Relaxed surfaces of Cd2GaZr4N2 (R3m)

Miller indices refer to the conventional cell with roughly a = 6.5 Å, c = 50.7 Å. A slab's termination, or an adsorbate's site, needn't be the most stable one. Unless it was free, the lattice is the bulk crystal's, which may come from another functional.

A (0001) slab with CO added as an adsorbate (CCd8Ga4N8OZr16), relaxed in r2SCAN with the first 20 atoms held:
38
Lattice="6.5606 0 0 -3.2803 5.6817 0 0 0 29.4609" pbc="T T F"
Cd 0 1.864 6.266
Cd -1.666 4.75 6.266
Cd 1.666 4.75 6.266
Ga 3.28 1.894 6.437
Zr 0 0 8.698
Zr 3.28 0.001 8.671
Zr 1.641 2.84 8.671
Zr 4.919 2.84 8.671
N 1.658 0.957 9.92
N 4.903 0.957 9.92
N 0 3.788 9.919
N 3.28 3.767 9.92
Zr 0 1.901 11.15
Zr 3.28 1.894 11.226
Zr -1.634 4.731 11.15
Zr 1.634 4.731 11.15
Cd 0 0 13.459
Ga -1.574 2.879 13.459
Ga 1.574 2.879 13.459
Ga 0 5.605 13.459
Zr 3.28 1.894 15.711
Zr -0.001 1.899 15.77
Zr -1.636 4.731 15.77
Zr 1.635 4.732 15.77
N 1.649 0.952 16.997
N 4.911 0.953 16.997
N -0.001 3.787 17.004
N 3.281 3.777 16.997
Zr 0.002 0.001 18.241
Zr 3.279 0.002 18.244
Zr 1.641 2.838 18.244
Zr 4.918 2.84 18.253
Cd -0.005 1.895 20.667
Cd 3.303 1.907 20.678
Cd -1.641 4.729 20.667
Cd 1.637 4.733 20.661
C 3.133 1.809 22.923
O 3.055 1.764 24.055

A (0001) slab with CO added as an adsorbate (CCd8Ga4N8OZr16), relaxed in r2SCAN with the first 20 atoms held:
38
Lattice="6.5606 0 0 -3.2803 5.6817 0 0 0 29.4609" pbc="T T F"
Cd 0 1.903 6.283
Cd 3.28 1.894 6.283
Cd -1.632 4.73 6.283
Cd 1.632 4.73 6.283
Zr 0 0 8.715
Zr 3.28 0.007 8.72
Zr 1.646 2.837 8.72
Zr 4.915 2.837 8.72
N 1.645 0.95 9.958
N 4.916 0.95 9.958
N 0 3.788 9.959
N 3.28 3.782 9.958
Zr 0 1.897 11.196
Zr -1.637 4.733 11.196
Zr 1.637 4.733 11.196
Zr 3.28 1.894 11.272
Cd 0 0 13.502
Ga -1.574 2.879 13.502
Ga 1.574 2.879 13.502
Ga 0 5.605 13.502
Zr 3.28 1.894 15.742
Zr 0 1.899 15.815
Zr -1.636 4.732 15.815
Zr 1.636 4.732 15.815
N 1.653 0.955 17.033
N 4.908 0.955 17.034
N 0 3.787 17.047
N 3.28 3.773 17.033
Zr 0 0 18.27
Zr -1.64 2.841 18.304
Zr 1.64 2.841 18.304
Zr 0 5.681 18.302
Ga 3.281 1.9 20.476
Cd 0 1.865 20.7
Cd -1.664 4.753 20.7
Cd 1.665 4.751 20.7
C 3.278 1.886 22.428
O 3.277 1.891 23.575

A (0001) slab with CO added as an adsorbate (CCd8Ga4N8OZr16), relaxed in r2SCAN with the first 20 atoms held:
38
Lattice="6.5606 0 0 -3.2803 5.6817 0 0 0 29.4609" pbc="T T F"
Cd 0 1.903 6.283
Cd 3.28 1.894 6.283
Cd -1.632 4.73 6.283
Cd 1.632 4.73 6.283
Zr 0 0 8.715
Zr 3.28 0.007 8.72
Zr 1.646 2.837 8.72
Zr 4.915 2.837 8.72
N 1.645 0.95 9.958
N 4.916 0.95 9.958
N 0 3.788 9.959
N 3.28 3.782 9.958
Zr 0 1.897 11.196
Zr -1.637 4.733 11.196
Zr 1.637 4.733 11.196
Zr 3.28 1.894 11.272
Cd 0 0 13.502
Ga -1.574 2.879 13.502
Ga 1.574 2.879 13.502
Ga 0 5.605 13.502
Zr 3.279 1.89 15.746
Zr -0.001 1.897 15.817
Zr -1.632 4.732 15.814
Zr 1.63 4.732 15.814
N 1.659 0.951 17.045
N 4.899 0.951 17.045
N -0.001 3.794 17.032
N 3.28 3.765 17.033
Zr 3.279 0.006 18.313
Zr 1.638 2.838 18.281
Zr 4.919 2.836 18.283
Zr 3.279 5.672 18.261
Ga 3.275 1.964 20.514
Cd 0.021 1.84 20.689
Cd -1.681 4.687 20.69
Cd 1.671 4.695 20.69
C -0.106 1.86 22.973
O -0.203 1.846 24.102
